Relaxed surfaces of OsBeSi (Ama2)

Miller indices refer to the conventional cell with roughly a = 8.3 Å, b = 4.3 Å, c = 7.5 Å. A slab's termination, or an adsorbate's site, needn't be the most stable one. Unless it was free, the lattice is the bulk crystal's, which may come from another functional.

A (100) slab (8 Be, 8 Os and 8 Si atoms), relaxed in r2SCAN with the first 12 atoms held:
24
Lattice="4.3244 0 0 -2.1363 3.7599 0 0 0 28.9967" pbc="T T F"
Os 4.32 0.003 11.366
Be 2.172 1.253 11.366
Si 0.069 2.477 11.366
Si 1.102 0.64 13.454
Os 3.248 1.88 13.454
Be 1.12 3.141 13.454
Os 4.32 0.003 15.542
Be 2.172 1.253 15.542
Si 0.069 2.477 15.542
Os 2.158 0.007 17.63
Be 0.011 1.235 17.63
Si 2.176 2.486 17.63
Be 2.165 1.206 7.161
Si 0.018 2.479 7.159
Os 2.185 3.74 7.257
Os 2.156 0.003 9.305
Be 0.002 1.222 9.251
Si 2.174 2.479 9.268
Os 0.002 0.003 19.702
Si 0.074 2.474 19.719
Be 2.174 1.241 19.765
Os -1.066 1.883 21.726
Be 1.132 3.158 21.809
Si 1.088 0.619 21.864

A (013) slab (20 Be, 20 Os and 20 Si atoms), relaxed in r2SCAN with the first 15 atoms held:
60
Lattice="7.52 0 0 0 8.3524 0 0 0 25.2159" pbc="T T F"
Si 0.647 2.088 11.539
Be 3.148 2.088 11.54
Os 5.648 2.088 11.514
Be 1.268 0 12.605
Os 3.777 0 12.6
Be 1.268 4.176 12.605
Os 3.777 4.176 12.6
Os 0.022 6.264 12.6
Si 2.501 6.264 12.601
Be 5.01 6.264 12.606
Si 6.252 0 12.656
Si 6.252 4.176 12.656
Os 1.902 2.088 13.677
Si 4.422 2.088 13.702
Be 6.923 2.088 13.702
Be 3.227 2.088 7.434
Os 5.489 2.088 7.383
Si 6.21 4.265 8.151
Si 6.21 8.264 8.151
Si 2.525 6.264 8.318
Be 4.992 6.264 8.278
Os 3.763 0.007 8.382
Be 1.292 4.215 8.358
Os 3.763 4.169 8.382
Os 0.055 6.264 8.386
Be 1.292 8.314 8.358
Be 6.868 2.088 9.301
Os 1.877 2.088 9.363
Si 4.391 2.088 9.458
Os 0.014 0.023 10.44
Os 0.014 4.153 10.44
Be 5.048 4.201 10.39
Be 1.226 6.264 10.421
Si 6.273 6.264 10.43
Be 5.048 8.328 10.39
Si 2.492 4.19 10.488
Os 3.79 6.264 10.482
Si 2.492 8.339 10.488
Os 0.026 0.019 14.735
Os 0.026 4.157 14.735
Os 3.778 6.264 14.717
Si 6.263 6.264 14.736
Be 5.012 0.006 14.777
Si 2.508 4.178 14.805
Be 5.012 4.171 14.777
Be 1.253 6.264 14.809
Si 2.508 8.35 14.805
Be 3.196 2.088 15.748
Si 0.638 2.088 15.937
Os 5.683 2.088 15.851
Os 3.773 0.016 16.843
Os 3.773 4.161 16.843
Os 0.006 6.264 16.801
Be 1.35 4.277 16.9
Si 6.224 4.27 16.883
Be 4.971 6.264 16.864
Be 1.35 8.252 16.9
Si 6.224 8.258 16.883
Si 2.546 6.264 17.022
Si 3.738 2.088 17.91

A (011) slab (12 Be, 12 Os and 12 Si atoms), relaxed in r2SCAN with the first 16 atoms held:
36
Lattice="4.3244 0 0 0 8.3524 0 0 0 25.0324" pbc="T T F"
Os 3.265 6.264 10.323
Be 0.016 0 10.95
Be 0.016 4.176 10.95
Be 2.177 2.088 10.968
Si 1.086 6.264 11.563
Os 2.192 0 12.2
Os 0.03 2.088 12.195
Os 2.192 4.176 12.2
Be 3.256 6.264 12.822
Si 4.307 0 13.486
Si 2.2 2.088 13.477
Si 4.307 4.176 13.486
Os 1.128 6.264 14.082
Be 2.204 0 14.71
Be 0.041 2.088 14.728
Be 2.204 4.176 14.71
Be 4.302 2.088 7.401
Be 2.125 4.313 7.466
Be 2.125 8.216 7.466
Si 3.389 6.264 7.806
Os 0.031 0.041 8.496
Os 2.147 2.088 8.496
Os 0.031 4.136 8.496
Be 1.161 6.264 8.803
Si 2.106 4.202 9.749
Si 2.106 8.327 9.749
Si 4.315 2.088 9.762
Si 3.267 6.264 15.297
Os 0.054 0.033 15.918
Os 0.054 4.143 15.918
Os 2.238 2.088 15.963
Be 1.042 6.264 16.629
Si 0.083 2.088 17.117
Si 2.157 4.287 17.174
Si 2.157 8.241 17.174
Os 3.186 6.264 17.617
